Relaxed point defects in Ge2SnPbK4 (I-4)

Each is one defect in a periodic cell, named by the atoms that it adds and removes. Nearby atoms may have rearranged, and its site needn't be the most stable one. Unless it was free, the lattice is the bulk crystal's, which may come from another functional.

One Pb vacancy (Ge16K32Pb7Sn8, charge +2), relaxed in r2SCAN+rVV10:
63
Lattice="-11.0147 0 0 0 -11.0147 0 0 0 17.9865" pbc="T T T"
K -9.781 -7.008 0.236
K -1.16 -4.019 0.221
Ge -0.704 -9.925 0.841
Ge -10.314 -1.083 0.854
Sn -6.135 -6.81 0.973
Sn -4.786 -4.199 0.974
K -2.554 -7.031 2.186
K -8.43 -4.001 2.193
K -8.419 -9.526 2.297
K -2.568 -1.512 2.281
Pb -6.186 -1.398 3.349
Pb -4.812 -9.658 3.368
Ge -10.303 -6.629 3.641
Ge -0.672 -4.42 3.639
K -1.174 -9.556 4.4
K -9.847 -1.485 4.41
K -6.966 -6.72 4.603
K -4.03 -4.343 4.578
Ge -1.093 -6.214 5.433
Ge -9.912 -4.847 5.46
Pb -6.882 -10.353 5.576
Pb -4.121 -0.734 5.566
K -4.001 -8.121 6.678
K -7.075 -2.97 6.674
K -1.529 -2.972 6.831
K -9.512 -8.103 6.854
Sn -1.325 -10.383 8.001
Sn -9.716 -0.694 8.029
Ge -6.648 -6.263 8.127
Ge -4.491 -4.852 8.082
K -1.512 -6.751 8.854
K -9.603 -4.353 8.939
K -4.382 -1.492 9.033
K -6.728 -9.597 9.071
Ge -4.824 -6.637 9.908
Ge -6.265 -4.458 9.921
Sn -0.707 -1.373 10.1
Sn -10.395 -9.738 10.158
K -3.01 -9.568 11.111
K -3.082 -3.878 11.208
K -8.078 -1.505 11.175
K -7.992 -7.189 11.278
Pb -0.182 -5.835 12.184
Ge -6.212 -9.916 12.57
Ge -4.845 -1.11 12.564
K -4.286 -7.007 13.314
K -6.62 -4.045 13.372
K -9.537 -9.787 13.607
K -1.519 -1.21 13.559
Ge -4.415 -10.337 14.36
Ge -6.632 -0.685 14.372
Pb -9.749 -6.208 14.747
Pb -1.397 -4.757 14.724
K -1.589 -8.533 15.719
K -9.428 -2.501 15.733
K -6.986 -8.461 15.809
K -4.008 -2.483 15.847
Sn -4.151 -6.168 16.812
Sn -6.799 -4.807 16.859
Ge -9.905 -10.296 17.035
Ge -1.069 -0.699 17.001
K -4.048 -9.822 17.875
K -6.957 -1.183 17.867

One Pb vacancy (Ge16K32Pb7Sn8, charge -2), relaxed in r2SCAN+rVV10:
63
Lattice="-11.0147 0 0 0 -11.0147 0 0 0 17.9865" pbc="T T T"
K -9.727 -6.969 0.035
K -1.119 -4.05 0.011
Ge -0.638 -9.889 0.923
Ge -10.317 -1.12 0.903
Sn -4.653 -4.223 1.007
Sn -6.172 -6.732 1.119
K -2.551 -7.034 2.168
K -8.438 -4.058 2.182
K -2.579 -1.537 2.243
K -8.417 -9.452 2.264
Pb -4.835 -9.685 3.333
Pb -6.242 -1.436 3.402
Ge -0.7 -4.44 3.626
Ge -10.348 -6.649 3.652
K -1.189 -9.58 4.424
K -9.852 -1.529 4.388
K -7.03 -6.709 4.626
K -4.09 -4.354 4.554
Ge -1.181 -6.237 5.4
Ge -9.977 -4.879 5.482
Pb -6.913 -10.323 5.579
Pb -4.172 -0.747 5.598
K -4.07 -8.116 6.677
K -7.161 -2.982 6.737
K -1.523 -2.989 6.848
K -9.544 -8.062 6.913
Sn -1.305 -10.358 8.017
Sn -9.726 -0.738 7.966
Ge -6.725 -6.2 8.111
Ge -4.512 -4.847 8.067
K -1.598 -6.803 8.809
K -6.76 -9.57 9.138
K -4.319 -1.518 9.126
K -9.708 -4.41 9.233
Ge -4.903 -6.622 9.89
Ge -6.268 -4.416 9.906
Sn -10.36 -9.74 10.14
Sn -0.7 -1.385 10.073
K -2.936 -9.514 11.209
K -2.87 -4.03 11.221
K -8.15 -1.514 11.283
K -8.055 -7.077 11.359
Pb -0.603 -6.791 12.193
Ge -6.232 -9.877 12.606
Ge -4.85 -1.076 12.583
K -4.153 -7 13.347
K -6.506 -4.089 13.413
K -1.474 -1.071 13.578
K -9.58 -9.649 13.668
Ge -4.469 -10.329 14.416
Pb -9.559 -5.977 14.434
Pb -1.378 -4.691 14.441
Ge -6.667 -0.684 14.369
K -1.369 -8.269 15.585
K -9.469 -2.586 15.643
K -6.983 -8.302 15.787
K -3.901 -2.533 15.775
Sn -4.003 -6.122 16.815
Sn -6.677 -4.788 16.915
Ge -9.876 -10.33 17.096
Ge -1.081 -0.638 17.086
K -3.973 -9.692 17.794
K -6.929 -1.205 17.858

One Pb vacancy (Ge16K32Pb7Sn8, charge +1, atomic moments summing to 0.4 μB), relaxed in r2SCAN+rVV10:
63
Lattice="-11.0147 0 0 0 -11.0147 0 0 0 17.9865" pbc="T T T"
K -9.777 -6.991 0.169
K -1.196 -4.045 0.155
Ge -0.689 -9.92 0.858
Ge -10.329 -1.11 0.867
Sn -6.195 -6.797 1.047
Sn -4.766 -4.225 1.04
K -2.56 -7.034 2.187
K -8.44 -4.017 2.193
K -8.43 -9.512 2.281
K -2.571 -1.527 2.272
Pb -4.819 -9.664 3.359
Pb -6.197 -1.4 3.354
Ge -10.316 -6.633 3.644
Ge -0.677 -4.424 3.638
K -1.182 -9.562 4.396
K -9.848 -1.488 4.4
K -6.98 -6.714 4.597
K -4.032 -4.348 4.583
Ge -1.106 -6.217 5.433
Ge -9.918 -4.853 5.46
Pb -6.89 -10.338 5.572
Pb -4.137 -0.737 5.574
K -4.002 -8.116 6.673
K -7.075 -2.963 6.68
K -1.528 -2.971 6.832
K -9.515 -8.097 6.857
Sn -1.32 -10.371 8
Sn -9.721 -0.707 8.02
Ge -6.642 -6.253 8.116
Ge -4.479 -4.844 8.085
K -1.513 -6.744 8.855
K -9.604 -4.357 8.956
K -6.721 -9.59 9.078
K -4.365 -1.489 9.054
Ge -4.826 -6.63 9.907
Ge -6.261 -4.451 9.911
Sn -10.377 -9.739 10.145
Sn -0.711 -1.362 10.1
K -2.979 -9.541 11.159
K -3.085 -3.881 11.237
K -8.087 -1.513 11.194
K -7.989 -7.174 11.282
Pb -0.161 -5.766 12.092
Ge -6.206 -9.919 12.571
Ge -4.84 -1.117 12.572
K -4.3 -6.99 13.369
K -6.648 -4.065 13.403
K -9.536 -9.779 13.627
K -1.504 -1.214 13.583
Ge -4.412 -10.341 14.366
Ge -6.629 -0.689 14.375
Pb -9.614 -6.191 14.589
Pb -1.418 -4.774 14.593
K -1.488 -8.413 15.707
K -9.501 -2.601 15.705
K -6.995 -8.444 15.822
K -3.997 -2.538 15.847
Sn -4.186 -6.215 16.895
Sn -6.786 -4.788 16.922
Ge -1.088 -0.683 17.024
Ge -9.895 -10.331 17.054
K -4.032 -9.805 17.851
K -6.974 -1.207 17.857

One Pb vacancy (Ge16K32Pb7Sn8, charge -1, atomic moments summing to 0.4 μB), relaxed in r2SCAN+rVV10:
63
Lattice="-11.0147 0 0 0 -11.0147 0 0 0 17.9865" pbc="T T T"
K -9.747 -6.953 0.047
K -1.144 -4.032 0.01
Ge -0.657 -9.874 0.9
Ge -10.321 -1.093 0.889
Sn -6.169 -6.753 1.082
Sn -4.705 -4.197 1.059
K -2.534 -7.022 2.169
K -8.441 -4.018 2.187
K -8.435 -9.467 2.28
K -2.561 -1.524 2.258
Pb -4.832 -9.68 3.351
Pb -6.221 -1.408 3.386
Ge -10.319 -6.634 3.622
Ge -0.68 -4.424 3.608
K -1.185 -9.566 4.411
K -9.855 -1.5 4.402
K -7.009 -6.706 4.625
K -4.043 -4.339 4.586
Ge -1.135 -6.228 5.384
Ge -9.953 -4.865 5.463
Pb -6.908 -10.331 5.59
Pb -4.156 -0.739 5.602
K -4.054 -8.13 6.693
K -7.153 -2.987 6.736
K -9.543 -8.075 6.907
K -1.515 -2.996 6.851
Sn -1.309 -10.378 8.006
Sn -9.729 -0.758 7.979
Ge -6.726 -6.216 8.119
Ge -4.51 -4.864 8.064
K -1.584 -6.809 8.803
K -6.766 -9.585 9.132
K -4.33 -1.52 9.125
K -9.701 -4.41 9.217
Ge -4.894 -6.641 9.885
Ge -6.258 -4.429 9.909
Sn -10.368 -9.764 10.138
Sn -0.711 -1.394 10.074
K -2.949 -9.518 11.191
K -2.886 -4.045 11.21
K -8.064 -7.106 11.322
K -8.128 -1.511 11.273
Pb -0.598 -6.845 12.185
Ge -6.215 -9.895 12.604
Ge -4.838 -1.094 12.601
K -4.152 -7.002 13.357
K -6.539 -4.087 13.429
K -1.476 -1.033 13.572
K -9.568 -9.674 13.654
Ge -4.46 -10.336 14.422
Pb -9.571 -5.985 14.424
Pb -1.245 -4.639 14.38
Ge -6.661 -0.69 14.382
K -1.418 -8.287 15.587
K -9.456 -2.541 15.674
K -7.001 -8.327 15.773
K -3.91 -2.559 15.783
Sn -4.145 -6.163 16.895
Sn -6.743 -4.74 16.961
Ge -9.884 -10.303 17.087
Ge -1.079 -0.63 17.064
K -3.987 -9.733 17.81
K -6.929 -1.168 17.852

One Sn vacancy (Ge16K32Pb8Sn7, charge +2), relaxed in r2SCAN+rVV10:
63
Lattice="-11.0147 0 0 0 -11.0147 0 0 0 17.9865" pbc="T T T"
K -9.799 -6.974 0.106
K -1.191 -4.039 0.093
Ge -0.655 -9.909 0.874
Ge -10.283 -1.098 0.884
Sn -6.188 -6.792 1.097
Sn -4.787 -4.201 1.072
K -2.533 -6.991 2.153
K -8.432 -4.001 2.178
K -8.389 -9.459 2.286
K -2.488 -1.537 2.296
Pb -6.009 -1.38 3.438
Pb -4.757 -9.614 3.473
Ge -10.294 -6.576 3.612
Ge -0.677 -4.394 3.605
K -1.118 -9.498 4.295
K -9.791 -1.475 4.318
K -6.983 -6.647 4.603
K -4.03 -4.38 4.569
Ge -1.074 -6.194 5.411
Ge -9.914 -4.784 5.427
Pb -6.859 -10.327 5.633
Pb -4.049 -0.665 5.789
K -3.995 -7.978 6.631
K -7.039 -2.931 6.698
K -9.503 -8.048 6.75
K -1.621 -3.085 6.775
Sn -1.467 -10.267 7.813
Sn -9.948 -0.704 7.833
Ge -6.664 -6.199 8.123
Ge -4.454 -4.833 8.081
K -1.556 -6.685 8.837
K -9.565 -4.302 8.853
K -6.567 -9.53 9.097
K -4.321 -1.523 9.229
Ge -4.849 -6.603 9.909
Ge -6.22 -4.398 9.899
Sn -0.633 -0.932 10.049
K -3.062 -9.452 11.225
K -8.052 -1.625 11.158
K -8.028 -6.99 11.33
K -2.947 -4.024 11.303
Pb -0.66 -6.954 12.293
Pb -10.349 -4.151 12.33
Ge -6.282 -9.961 12.566
Ge -4.849 -1.131 12.611
K -4.371 -6.997 13.428
K -6.655 -4.056 13.429
K -9.587 -9.89 13.62
K -1.542 -1.244 13.608
Ge -4.49 -10.325 14.385
Ge -6.656 -0.72 14.393
Pb -9.628 -6.215 14.546
Pb -1.401 -4.912 14.519
K -1.539 -8.455 15.684
K -9.475 -2.594 15.671
K -7.03 -8.453 15.846
K -4.011 -2.565 15.852
Sn -4.209 -6.216 16.95
Sn -6.802 -4.804 16.959
Ge -9.878 -10.33 17.058
Ge -1.057 -0.681 17.053
K -4.024 -9.805 17.895
K -6.955 -1.209 17.86

One Sn vacancy (Ge16K32Pb8Sn7, charge -2), relaxed in r2SCAN+rVV10:
63
Lattice="-11.0147 0 0 0 -11.0147 0 0 0 17.9865" pbc="T T T"
K -9.818 -7.033 0.127
K -1.211 -4.076 0.087
Ge -0.704 -9.947 0.863
Ge -10.363 -1.147 0.859
Sn -6.252 -6.836 1.05
Sn -4.805 -4.258 1.079
K -2.567 -7.036 2.211
K -8.435 -3.96 2.206
K -8.429 -9.549 2.285
K -2.575 -1.53 2.303
Pb -6.22 -1.301 3.321
Pb -4.688 -9.657 3.416
Ge -10.318 -6.636 3.6
Ge -0.649 -4.393 3.565
K -1.101 -9.548 4.482
K -9.801 -1.462 4.509
K -6.944 -6.689 4.618
K -3.99 -4.212 4.632
Ge -1.095 -6.152 5.391
Ge -9.89 -4.827 5.382
Pb -6.782 -10.291 5.6
Pb -3.933 -0.594 5.724
K -3.888 -8.072 6.729
K -7.005 -2.787 6.725
K -9.519 -8.102 6.885
K -1.373 -2.804 6.922
Sn -1.328 -10.259 8.037
Ge -4.468 -4.837 8.045
Ge -6.676 -6.189 8.116
Sn -9.647 -0.5 8.101
K -9.584 -4.12 8.802
K -1.485 -6.623 8.873
K -6.556 -9.595 9.079
K -4.126 -1.487 9.166
Ge -4.854 -6.585 9.899
Ge -6.219 -4.365 9.869
Sn -0.592 -1.201 10.235
K -8.029 -1.551 11.102
K -2.896 -9.544 11.198
K -8.12 -6.999 11.214
K -2.925 -3.994 11.235
Pb -0.684 -6.969 12.337
Pb -10.391 -4.11 12.288
Ge -6.257 -9.916 12.591
Ge -4.884 -1.108 12.605
K -9.697 -9.965 13.275
K -4.333 -7.029 13.374
K -6.724 -4.043 13.362
K -1.587 -1.253 13.627
Ge -4.494 -10.356 14.42
Ge -6.715 -0.697 14.374
Pb -1.39 -4.866 14.508
Pb -9.652 -6.234 14.567
K -1.522 -8.492 15.642
K -9.537 -2.582 15.597
K -7.134 -8.496 15.777
K -4.057 -2.593 15.814
Sn -4.248 -6.274 16.931
Sn -6.816 -4.803 16.937
Ge -9.963 -10.4 17.007
Ge -1.177 -0.721 17.068
K -7.036 -1.236 17.831
K -4.083 -9.821 17.884

One Sn vacancy (Ge16K32Pb8Sn7, charge +1, atomic moments summing to 0.4 μB), relaxed in r2SCAN+rVV10:
63
Lattice="-11.0147 0 0 0 -11.0147 0 0 0 17.9865" pbc="T T T"
K -9.799 -6.986 0.12
K -1.193 -4.049 0.095
Ge -0.657 -9.916 0.876
Ge -10.293 -1.111 0.88
Sn -6.202 -6.799 1.08
Sn -4.782 -4.22 1.067
K -2.543 -7.003 2.179
K -8.43 -3.995 2.188
K -8.398 -9.48 2.286
K -2.507 -1.531 2.29
Pb -4.749 -9.626 3.407
Pb -6.067 -1.371 3.411
Ge -10.305 -6.594 3.612
Ge -0.67 -4.388 3.602
K -1.117 -9.522 4.382
K -9.803 -1.471 4.381
K -6.961 -6.651 4.601
K -4.013 -4.331 4.589
Ge -1.08 -6.177 5.41
Ge -9.9 -4.799 5.409
Pb -6.843 -10.3 5.595
Pb -4.051 -0.658 5.704
K -3.974 -8.037 6.673
K -7.046 -2.889 6.701
K -9.478 -8.015 6.778
K -1.539 -3.001 6.824
Sn -1.3 -10.244 8.018
Sn -9.799 -0.546 7.968
Ge -6.679 -6.202 8.108
Ge -4.471 -4.845 8.055
K -1.541 -6.652 8.837
K -9.582 -4.222 8.844
K -6.639 -9.557 9.074
K -4.299 -1.518 9.188
Ge -4.863 -6.61 9.895
Ge -6.225 -4.395 9.881
Sn -0.73 -1.19 10.085
K -8.085 -1.581 11.135
K -3.029 -9.501 11.223
K -8.058 -6.987 11.291
K -2.943 -4.012 11.27
Pb -0.655 -6.957 12.302
Pb -10.339 -4.165 12.33
Ge -6.284 -9.946 12.568
Ge -4.876 -1.129 12.604
K -4.37 -6.994 13.403
K -6.682 -4.044 13.394
K -9.618 -9.897 13.561
K -1.558 -1.25 13.603
Ge -4.498 -10.333 14.387
Ge -6.678 -0.71 14.391
Pb -1.396 -4.899 14.507
Pb -9.631 -6.228 14.564
K -1.526 -8.453 15.685
K -9.479 -2.592 15.661
K -7.052 -8.46 15.822
K -4.02 -2.581 15.822
Sn -4.211 -6.239 16.947
Sn -6.793 -4.802 16.941
Ge -9.884 -10.34 17.055
Ge -1.07 -0.688 17.056
K -4.021 -9.81 17.881
K -6.955 -1.212 17.865

One Sn vacancy (Ge16K32Pb8Sn7, charge -1, atomic moments summing to 0.4 μB), relaxed in r2SCAN+rVV10:
63
Lattice="-11.0147 0 0 0 -11.0147 0 0 0 17.9865" pbc="T T T"
K -9.826 -7.019 0.119
K -1.21 -4.075 0.087
Ge -0.69 -9.936 0.877
Ge -10.343 -1.138 0.879
Sn -6.251 -6.831 1.048
Sn -4.809 -4.263 1.08
K -2.557 -7.021 2.205
K -8.444 -3.972 2.199
K -8.426 -9.528 2.283
K -2.559 -1.535 2.295
Pb -4.733 -9.625 3.383
Pb -6.162 -1.335 3.36
Ge -10.312 -6.614 3.615
Ge -0.653 -4.381 3.585
K -1.114 -9.537 4.468
K -9.803 -1.455 4.485
K -6.943 -6.656 4.61
K -3.985 -4.259 4.634
Ge -1.084 -6.145 5.411
Ge -9.887 -4.807 5.395
Pb -6.83 -10.269 5.576
Pb -4.047 -0.637 5.647
K -3.905 -8.075 6.717
K -7.018 -2.817 6.729
K -9.488 -8.059 6.851
K -1.417 -2.828 6.916
Ge -4.465 -4.839 8.043
Sn -1.213 -10.224 8.084
Ge -6.674 -6.19 8.105
Sn -9.655 -0.492 8.101
K -9.581 -4.134 8.818
K -1.493 -6.602 8.873
K -6.585 -9.588 9.075
K -4.137 -1.495 9.158
Ge -4.852 -6.593 9.889
Ge -6.213 -4.373 9.868
Sn -0.608 -1.249 10.232
K -8.04 -1.563 11.118
K -2.91 -9.553 11.217
K -8.098 -6.987 11.233
K -2.935 -3.993 11.25
Pb -0.678 -6.973 12.329
Pb -10.388 -4.133 12.291
Ge -6.259 -9.926 12.587
Ge -4.882 -1.119 12.608
K -9.693 -9.96 13.293
K -4.343 -7.026 13.372
K -6.72 -4.048 13.369
K -1.58 -1.255 13.64
Ge -4.5 -10.356 14.416
Ge -6.713 -0.703 14.374
Pb -1.397 -4.878 14.501
Pb -9.651 -6.237 14.562
K -1.522 -8.489 15.643
K -9.53 -2.583 15.602
K -7.136 -8.501 15.775
K -4.054 -2.602 15.812
Sn -4.248 -6.268 16.93
Sn -6.82 -4.805 16.934
Ge -9.952 -10.391 17.018
Ge -1.149 -0.718 17.085
K -7.017 -1.235 17.837
K -4.059 -9.814 17.867

One Ge vacancy (Ge15K32Pb8Sn8, charge -2), relaxed in r2SCAN+rVV10:
63
Lattice="-11.0147 0 0 0 -11.0147 0 0 0 17.9865" pbc="T T T"
K -9.853 -6.872 0.177
K -1.282 -3.935 0.165
Ge -0.59 -9.822 0.922
Ge -10.326 -1.06 0.887
Sn -6.264 -6.777 1.06
Sn -4.829 -4.208 1.055
K -8.299 -9.574 2.233
K -2.581 -6.955 2.219
K -8.474 -3.958 2.197
K -2.521 -1.48 2.359
Pb -4.75 -9.623 3.427
Pb -6.172 -1.371 3.352
Ge -0.666 -4.43 3.538
K -1.084 -9.452 4.424
K -9.891 -1.548 4.424
K -6.91 -6.671 4.636
K -3.929 -4.313 4.606
Ge -9.844 -4.965 5.21
Ge -1.1 -6.058 5.533
Pb -6.926 -10.275 5.551
Pb -4.127 -0.723 5.602
K -7.075 -2.991 6.601
K -3.905 -8.057 6.654
K -1.471 -2.942 6.779
K -9.515 -8.071 6.897
Sn -1.267 -10.361 7.95
Sn -9.692 -0.769 7.999
Ge -6.662 -6.229 8.136
Ge -4.456 -4.866 8.067
K -9.614 -4.373 8.729
K -1.501 -6.759 8.849
K -6.726 -9.578 9.084
K -4.299 -1.533 9.087
Ge -4.834 -6.635 9.899
Ge -6.232 -4.429 9.915
Sn -10.355 -9.762 10.137
Sn -0.704 -1.384 10.076
K -2.938 -9.543 11.147
K -2.929 -4.019 11.249
K -8.066 -1.544 11.167
K -8.105 -7.056 11.271
Pb -10.337 -4.129 12.34
Pb -0.698 -6.901 12.355
Ge -6.186 -9.925 12.599
Ge -4.809 -1.12 12.612
K -4.325 -6.997 13.37
K -6.703 -4.04 13.387
K -9.528 -9.841 13.6
K -1.467 -1.144 13.578
Ge -4.392 -10.332 14.403
Ge -6.603 -0.686 14.408
Pb -9.638 -6.221 14.571
Pb -1.369 -4.793 14.591
K -1.513 -8.389 15.7
K -9.531 -2.58 15.696
K -7.026 -8.44 15.824
K -3.992 -2.569 15.819
Sn -4.254 -6.21 16.907
Sn -6.838 -4.776 16.93
Ge -9.87 -10.287 17.063
Ge -1.097 -0.574 17.095
K -6.967 -1.224 17.838
K -4.016 -9.777 17.908

One Ge vacancy (Ge15K32Pb8Sn8, charge -1, atomic moments summing to 0.5 μB), loosely relaxed in r2SCAN+rVV10:
63
Lattice="-11.0147 0 0 0 -11.0147 0 0 0 17.9865" pbc="T T T"
K -1.28 -3.941 0.145
K -9.853 -6.884 0.166
Ge -0.608 -9.83 0.909
Ge -10.327 -1.06 0.881
Sn -6.263 -6.77 1.084
Sn -4.83 -4.202 1.066
K -8.338 -9.573 2.24
K -2.573 -6.971 2.211
K -8.47 -3.936 2.192
K -2.519 -1.483 2.36
Pb -4.777 -9.622 3.411
Pb -6.172 -1.355 3.362
Ge -0.651 -4.421 3.512
K -1.1 -9.497 4.419
K -9.887 -1.524 4.421
K -3.913 -4.304 4.598
K -6.941 -6.669 4.651
Ge -9.862 -4.961 5.229
Ge -1.035 -6.134 5.447
Pb -6.938 -10.272 5.549
Pb -4.121 -0.703 5.605
K -7.058 -2.968 6.612
K -3.926 -8.072 6.665
K -1.472 -2.954 6.769
K -9.498 -8.083 6.899
Sn -1.273 -10.349 7.964
Sn -9.704 -0.761 7.999
Ge -6.639 -6.23 8.121
Ge -4.445 -4.863 8.065
K -9.583 -4.365 8.748
K -1.496 -6.739 8.842
K -6.708 -9.586 9.089
K -4.304 -1.52 9.096
Ge -4.828 -6.633 9.901
Ge -6.222 -4.427 9.901
Sn -10.323 -9.781 10.126
Sn -0.717 -1.357 10.08
K -2.943 -9.529 11.165
K -8.064 -1.551 11.175
K -8.097 -7.061 11.271
K -2.943 -4.009 11.265
Pb -10.332 -4.14 12.335
Pb -0.709 -6.884 12.356
Ge -6.193 -9.924 12.601
Ge -4.813 -1.118 12.616
K -4.331 -6.995 13.388
K -6.7 -4.047 13.386
K -9.528 -9.837 13.606
K -1.476 -1.152 13.588
Ge -4.412 -10.337 14.417
Ge -6.613 -0.691 14.406
Pb -9.641 -6.216 14.571
Pb -1.369 -4.784 14.581
K -1.521 -8.388 15.7
K -9.52 -2.578 15.694
K -7.029 -8.44 15.832
K -3.995 -2.569 15.821
Sn -4.259 -6.226 16.943
Sn -6.83 -4.776 16.931
Ge -9.876 -10.291 17.055
Ge -1.094 -0.583 17.082
K -6.966 -1.214 17.839
K -4.015 -9.788 17.906

One interstitial K atom (Ge16K33Pb8Sn8, charge +1), relaxed in r2SCAN+rVV10:
65
Lattice="-11.0147 0 0 0 -11.0147 0 0 0 17.9865" pbc="T T T"
K -9.867 -7.353 0.258
K -1.751 -4.093 0.31
Ge -0.734 -10.094 0.874
Sn -6.366 -6.95 1.049
Ge -10.354 -1.24 0.965
Sn -4.975 -4.393 1.214
K -2.602 -7.18 2.268
K -8.431 -9.686 2.372
K -2.606 -1.571 2.39
K -8.317 -4.154 2.501
Pb -4.832 -9.728 3.397
Pb -6.196 -1.47 3.426
Ge -0.659 -4.525 3.576
Ge -10.32 -6.757 3.657
K -1.163 -9.647 4.434
K -9.859 -1.588 4.456
K -6.967 -6.84 4.662
K -4.019 -4.415 4.674
Ge -1.131 -6.289 5.4
Ge -9.943 -4.95 5.442
Pb -6.886 -10.414 5.631
Pb -4.126 -0.763 5.641
K -3.966 -8.166 6.718
K -7 -3.001 6.722
K -9.502 -8.164 6.868
K -1.512 -3.024 6.872
Sn -1.287 -10.375 7.973
Sn -9.722 -0.786 7.957
Ge -6.578 -6.249 8.092
Ge -4.373 -4.899 8.102
K -1.459 -6.779 8.883
K -9.516 -4.363 8.867
K -6.688 -9.59 9.125
K -4.271 -1.528 9.147
Ge -4.816 -6.66 9.929
Ge -6.173 -4.444 9.877
Sn -10.286 -9.788 10.067
Sn -0.681 -1.354 10.103
K -7.999 -1.542 11.102
K -2.926 -9.514 11.172
K -8.071 -7.06 11.251
K -2.913 -4.042 11.289
Pb -0.7 -6.898 12.412
Pb -10.326 -4.189 12.353
Ge -6.152 -9.928 12.597
Ge -4.796 -1.129 12.586
K -6.63 -4.096 13.31
K -9.508 -9.737 13.508
K -4.317 -6.997 13.473
K -1.527 -1.2 13.579
Ge -4.343 -10.348 14.372
Ge -6.526 -0.682 14.425
Pb -9.597 -6.266 14.592
Pb -1.309 -4.805 14.657
K -9.382 -2.118 15.028
K -1.508 -8.515 15.706
K -7.024 -8.541 15.827
K -4.032 -2.658 15.787
Sn -6.704 -4.91 16.857
Ge -9.952 -10.524 17.068
Sn -4.22 -6.393 17.08
Ge -1.102 -0.92 17.092
K -9.88 -4.08 17.387
K -4.047 -9.968 17.856
K -6.972 -1.313 17.906

One interstitial Pb atom (Ge16K32Pb9Sn8, charge +2), loosely relaxed in r2SCAN+rVV10:
65
Lattice="-11.0147 0 0 0 -11.0147 0 0 0 17.9865" pbc="T T T"
K -9.817 -6.915 0.037
K -1.204 -3.947 0.01
Ge -0.71 -9.853 0.859
Ge -10.3 -1.01 0.852
Sn -6.148 -6.751 1.228
Sn -4.891 -4.056 1.231
K -2.288 -6.857 2.013
K -8.74 -3.99 2
K -8.637 -9.245 2.217
K -2.338 -1.643 2.23
Pb -5.442 -10.955 2.38
Ge -10.28 -6.517 3.681
Ge -0.716 -4.356 3.658
Pb -4.818 -8.496 3.752
Pb -6.294 -2.29 3.788
K -1.201 -9.438 4.357
K -9.876 -1.415 4.38
K -3.923 -4.657 4.731
K -7.083 -6.092 4.752
Pb -6.916 -10.273 5.209
Pb -4.127 -0.597 5.261
Ge -1.077 -6.172 5.45
Ge -9.967 -4.695 5.474
K -9.471 -8.007 6.805
K -1.53 -2.848 6.831
K -3.907 -7.972 6.995
K -7.109 -2.875 7.045
Sn -1.29 -10.242 7.905
Sn -9.71 -0.62 7.917
Ge -6.603 -6.115 8.169
Ge -4.41 -4.743 8.159
K -1.418 -6.593 8.907
K -9.591 -4.285 8.944
K -6.76 -9.453 9.138
K -4.233 -1.395 9.152
Sn -10.347 -9.622 10.034
Ge -4.811 -6.525 9.974
Ge -6.186 -4.341 9.989
Sn -0.651 -1.22 10.047
K -2.933 -9.396 11.194
K -8.066 -1.443 11.195
K -8.077 -6.957 11.323
K -2.918 -3.898 11.306
Pb -0.653 -6.795 12.349
Pb -10.325 -4.041 12.378
Ge -6.198 -9.829 12.568
Ge -4.799 -1.015 12.577
K -4.332 -6.883 13.431
K -6.664 -3.95 13.428
K -9.529 -9.768 13.562
K -1.479 -1.087 13.575
Ge -4.404 -10.234 14.361
Ge -6.592 -0.603 14.369
Pb -9.634 -6.12 14.581
Pb -1.39 -4.727 14.567
K -1.464 -8.342 15.594
K -9.537 -2.502 15.602
K -7.024 -8.404 15.85
K -3.985 -2.431 15.855
Ge -9.926 -10.248 17.03
Ge -1.091 -0.609 17.037
Sn -4.199 -6.064 17.083
Sn -6.814 -4.76 17.057
K -3.904 -9.622 17.65
K -7.097 -1.213 17.661

One interstitial Pb atom (Ge16K32Pb9Sn8, charge -2), loosely relaxed in r2SCAN+rVV10:
65
Lattice="-11.0147 0 0 0 -11.0147 0 0 0 17.9865" pbc="T T T"
K -9.766 -6.991 0.101
K -1.105 -3.962 0.164
Sn -6.313 -7.348 0.58
Ge -0.663 -9.886 0.786
Ge -10.296 -1.067 0.836
Sn -4.566 -4 0.922
K -2.311 -6.995 1.978
K -8.443 -9.469 2.307
K -8.252 -4.203 2.345
K -2.564 -1.415 2.292
Pb -5.379 -6.068 2.966
Pb -4.885 -9.538 3.287
Pb -6.133 -1.508 3.415
Ge -10.352 -6.578 3.722
Ge -0.672 -4.359 3.684
K -1.28 -9.483 4.33
K -9.759 -1.524 4.314
K -3.89 -4.048 4.863
K -7.374 -6.84 5.274
Ge -1.224 -6.142 5.414
Pb -6.936 -10.32 5.505
Ge -9.975 -4.823 5.541
Pb -4.138 -0.567 5.623
K -4.085 -7.827 6.406
K -7.016 -3.024 6.608
K -9.748 -8.173 6.883
K -1.473 -2.874 6.875
Sn -1.334 -10.312 7.964
Sn -9.731 -0.725 7.956
Ge -4.433 -4.813 8.223
Ge -6.626 -6.142 8.331
K -1.538 -6.713 8.857
K -9.513 -4.301 8.926
K -6.688 -9.527 9.01
K -4.317 -1.473 9.105
Ge -4.785 -6.612 10.023
Sn -10.299 -9.74 10.078
Ge -6.132 -4.382 10.11
Sn -0.717 -1.284 10.091
K -2.933 -9.515 11.172
K -8.037 -1.555 11.179
K -8.081 -7.072 11.312
K -2.879 -3.969 11.322
Pb -0.666 -6.865 12.341
Pb -10.276 -4.132 12.392
Ge -6.158 -9.98 12.507
Ge -4.781 -1.17 12.568
K -4.279 -7.008 13.357
K -6.633 -4.097 13.512
K -9.547 -9.9 13.569
K -1.45 -1.216 13.61
Ge -4.375 -10.354 14.32
Ge -6.558 -0.719 14.361
Pb -9.616 -6.221 14.59
Pb -1.361 -4.85 14.621
K -7.028 -8.505 15.562
K -1.526 -8.439 15.661
K -9.407 -2.601 15.716
K -3.96 -2.587 15.798
Sn -4.184 -6.185 16.808
Ge -9.866 -10.319 17.002
Ge -1.075 -0.692 17.014
Sn -6.749 -4.788 17.057
K -4.028 -9.937 17.795
K -6.916 -1.116 17.944
